Relaxed structures: P4/mmm CoPt(001) on Fm-3m TiN(100)

5 cells of CoPt(001) on 4 of TiN(100), with [2-10] along [011]; the film is strained by +0.2% and +0.2% in the plane and −0.2% along its normal. The learned potential PET-MAD placed the film on the substrate, for up to three pairs of terminations. DFT then relaxed up to 6 Å on each side of the interface, with the rest of the substrate held and the rest of the film rigid, and the same atoms of each slab alone.

The interface (20 Co, 24 N, 20 Pt and 24 Ti atoms), relaxed in r2SCAN+rVV10:
88
Lattice="5.9858 0 0 0 5.9858 0 0 0 40.32" pbc="T T F"
N 0.001 0 7.39
N 2.994 0 7.39
N 0.001 2.993 7.39
N 2.994 2.993 7.39
Ti 1.496 1.494 7.572
Ti 4.489 1.494 7.572
Ti 1.496 4.487 7.572
Ti 4.489 4.487 7.572
N 1.496 1.495 9.553
N 4.489 1.495 9.553
Ti 2.991 2.991 9.573
Ti 5.984 2.991 9.573
N 1.496 4.488 9.553
N 4.489 4.488 9.553
Ti 2.991 5.984 9.573
Ti 5.984 5.984 9.573
Ti 1.494 1.496 11.653
Ti 4.487 1.496 11.653
N -0.001 2.992 11.683
N 2.992 2.992 11.683
Ti 1.494 4.489 11.653
Ti 4.487 4.489 11.653
N -0.001 5.984 11.683
N 2.992 5.984 11.683
N 1.494 1.496 13.772
N 4.488 1.496 13.772
Ti 2.991 2.992 13.786
Ti 5.984 2.992 13.782
N 1.493 4.488 13.772
N 4.487 4.488 13.772
Ti 2.991 5.985 13.778
Ti 5.984 5.985 13.786
Ti 1.499 1.491 15.88
Ti 4.483 1.49 15.88
N 2.99 2.992 15.93
N 5.983 2.992 15.902
Ti 1.498 4.493 15.88
Ti 4.482 4.492 15.88
N 2.99 5.985 15.912
N 5.983 5.985 15.93
N 1.5 1.5 17.945
N 4.491 1.488 17.945
N 1.489 4.494 17.945
N 4.48 4.483 17.945
Ti 2.99 2.992 18.031
Ti 5.983 2.991 17.991
Ti 5.983 5.984 18.031
Ti 2.99 5.984 18.062
Co 4.727 1.596 19.838
Co 1.391 1.736 19.839
Co 4.589 4.245 19.838
Co 1.25 4.384 19.838
Co 2.989 5.982 20.409
Pt 5.981 2.989 21.656
Pt 1.156 0.586 22.046
Pt 3.578 1.827 22.047
Pt 2.397 4.149 22.047
Pt 4.819 5.39 22.048
Co 5.38 1.297 23.798
Co 1.685 2.387 23.798
Co 4.289 3.589 23.798
Co 0.596 4.679 23.798
Co 2.986 5.981 23.789
Pt 1.192 0.593 25.656
Pt 3.586 1.791 25.656
Pt 5.98 2.988 25.656
Pt 2.389 4.185 25.656
Pt 4.783 5.382 25.656
Co 5.382 1.192 27.508
Co 1.79 2.389 27.508
Co 4.184 3.586 27.508
Co 0.593 4.784 27.508
Co 2.987 5.981 27.508
Pt 1.192 0.593 29.36
Pt 3.586 1.791 29.36
Pt 5.98 2.988 29.36
Pt 2.389 4.185 29.36
Pt 4.783 5.382 29.36
Co 5.382 1.192 31.212
Co 1.79 2.389 31.212
Co 4.184 3.586 31.212
Co 0.593 4.784 31.212
Co 2.987 5.981 31.212
Pt 1.192 0.593 33.063
Pt 3.586 1.791 33.063
Pt 5.98 2.988 33.063
Pt 2.389 4.185 33.063
Pt 4.783 5.382 33.063

The strained slab of P4/mmm CoPt(001) alone (20 Co and 20 Pt atoms), relaxed in r2SCAN+rVV10:
40
Lattice="5.9858 0 0 0 5.9858 0 0 0 26.88" pbc="T T F"
Co 5.38 1.189 6.998
Co 1.789 2.386 6.998
Co 4.183 3.584 6.998
Co 0.592 4.781 6.998
Co 2.986 5.978 6.998
Pt 1.19 0.591 8.814
Pt 3.585 1.788 8.814
Pt 5.979 2.985 8.814
Pt 2.388 4.182 8.814
Pt 4.782 5.379 8.814
Co 5.38 1.189 10.656
Co 1.789 2.386 10.656
Co 4.183 3.584 10.656
Co 0.592 4.781 10.656
Co 2.986 5.978 10.656
Pt 1.19 0.591 12.514
Pt 3.585 1.788 12.514
Pt 5.979 2.985 12.514
Pt 2.388 4.182 12.514
Pt 4.782 5.379 12.514
Co 5.38 1.189 14.366
Co 1.789 2.386 14.366
Co 4.183 3.584 14.366
Co 0.592 4.781 14.366
Co 2.986 5.978 14.366
Pt 1.19 0.591 16.218
Pt 3.585 1.788 16.218
Pt 5.979 2.985 16.218
Pt 2.388 4.182 16.218
Pt 4.782 5.379 16.218
Co 5.38 1.189 18.069
Co 1.789 2.386 18.069
Co 4.183 3.584 18.069
Co 0.592 4.781 18.069
Co 2.986 5.978 18.069
Pt 1.19 0.591 19.921
Pt 3.585 1.788 19.921
Pt 5.979 2.985 19.921
Pt 2.388 4.182 19.921
Pt 4.782 5.379 19.921

The interface (20 Co, 24 N, 20 Pt and 24 Ti atoms), relaxed in r2SCAN+rVV10:
88
Lattice="5.9858 0 0 0 5.9858 0 0 0 40.32" pbc="T T F"
N 0.001 0 7.128
N 2.994 0 7.128
N 0.001 2.993 7.128
N 2.994 2.993 7.128
Ti 1.496 1.494 7.31
Ti 4.489 1.494 7.31
Ti 1.496 4.487 7.31
Ti 4.489 4.487 7.31
N 1.496 1.495 9.291
N 4.489 1.495 9.291
Ti 2.991 2.991 9.311
Ti 5.984 2.991 9.311
N 1.496 4.488 9.291
N 4.489 4.488 9.291
Ti 2.991 5.984 9.311
Ti 5.984 5.984 9.311
Ti 1.494 1.496 11.391
Ti 4.487 1.496 11.391
N -0.001 2.992 11.421
N 2.992 2.992 11.421
Ti 1.494 4.489 11.391
Ti 4.487 4.489 11.391
N -0.001 5.984 11.421
N 2.992 5.984 11.421
N 1.492 1.497 13.503
N 4.486 1.494 13.503
Ti 2.993 2.992 13.546
N 1.493 4.489 13.519
N 4.486 4.486 13.52
Ti 5.979 5.981 13.548
Ti 0 2.995 13.55
Ti 2.984 5.983 13.551
Ti 1.492 1.491 15.631
Ti 4.483 1.5 15.632
Ti 1.492 4.477 15.644
Ti 4.478 4.495 15.644
N 2.989 2.994 15.705
N 5.981 2.994 15.688
N 2.985 5.981 15.698
N 5.978 5.98 15.687
N 1.473 1.497 17.658
N 4.495 1.485 17.658
Ti 2.94 0.023 17.815
Ti 5.942 0.02 17.812
Ti 0.029 2.966 17.805
N 1.487 4.486 17.751
N 4.484 4.488 17.754
Ti 3.032 2.967 17.852
Pt 1.688 3.839 20.081
Pt 4.126 5.019 20.069
Pt 2.906 1.438 20.249
Pt 5.289 2.62 20.338
Pt 0.524 0.25 20.378
Co 4.626 0.735 22.02
Co 1.169 2.154 22.019
Co 3.43 3.304 22.02
Co 5.885 4.413 22.042
Co 2.399 5.551 22.016
Pt 0.513 0.248 23.862
Pt 2.9 1.436 23.89
Pt 5.291 2.621 23.875
Pt 1.694 3.839 23.927
Pt 4.112 5.021 23.931
Co 4.698 0.837 25.738
Co 1.106 2.035 25.738
Co 3.5 3.232 25.738
Co 5.895 4.429 25.738
Co 2.303 5.626 25.738
Pt 0.507 0.239 27.59
Pt 2.902 1.436 27.59
Pt 5.296 2.633 27.59
Pt 1.705 3.83 27.59
Pt 4.099 5.027 27.59
Co 4.698 0.837 29.442
Co 1.106 2.035 29.442
Co 3.5 3.232 29.442
Co 5.895 4.429 29.442
Co 2.303 5.626 29.442
Pt 0.507 0.239 31.294
Pt 2.902 1.436 31.294
Pt 5.296 2.633 31.294
Pt 1.705 3.83 31.294
Pt 4.099 5.027 31.294
Co 4.698 0.837 33.145
Co 1.106 2.035 33.145
Co 3.5 3.232 33.145
Co 5.895 4.429 33.145
Co 2.303 5.626 33.145

The strained slab of P4/mmm CoPt(001) alone (20 Co and 20 Pt atoms), relaxed in r2SCAN+rVV10:
40
Lattice="5.9858 0 0 0 5.9858 0 0 0 26.88" pbc="T T F"
Pt 0.5 0.238 7.023
Pt 2.894 1.435 7.023
Pt 5.288 2.632 7.023
Pt 1.697 3.83 7.023
Pt 4.091 5.027 7.023
Co 4.69 0.837 8.772
Co 1.098 2.034 8.772
Co 3.493 3.231 8.772
Co 5.887 4.428 8.772
Co 2.295 5.625 8.772
Pt 0.5 0.238 10.688
Pt 2.894 1.435 10.688
Pt 5.288 2.632 10.688
Pt 1.697 3.829 10.688
Pt 4.091 5.027 10.688
Co 4.69 0.836 12.514
Co 1.098 2.034 12.514
Co 3.493 3.231 12.514
Co 5.887 4.428 12.514
Co 2.295 5.625 12.514
Pt 0.5 0.238 14.366
Pt 2.894 1.435 14.366
Pt 5.288 2.632 14.366
Pt 1.697 3.829 14.366
Pt 4.091 5.027 14.366
Co 4.69 0.836 16.218
Co 1.098 2.034 16.218
Co 3.493 3.231 16.218
Co 5.887 4.428 16.218
Co 2.295 5.625 16.218
Pt 0.5 0.238 18.069
Pt 2.894 1.435 18.069
Pt 5.288 2.632 18.069
Pt 1.697 3.829 18.069
Pt 4.091 5.027 18.069
Co 4.69 0.836 19.921
Co 1.098 2.034 19.921
Co 3.493 3.231 19.921
Co 5.887 4.428 19.921
Co 2.295 5.625 19.921
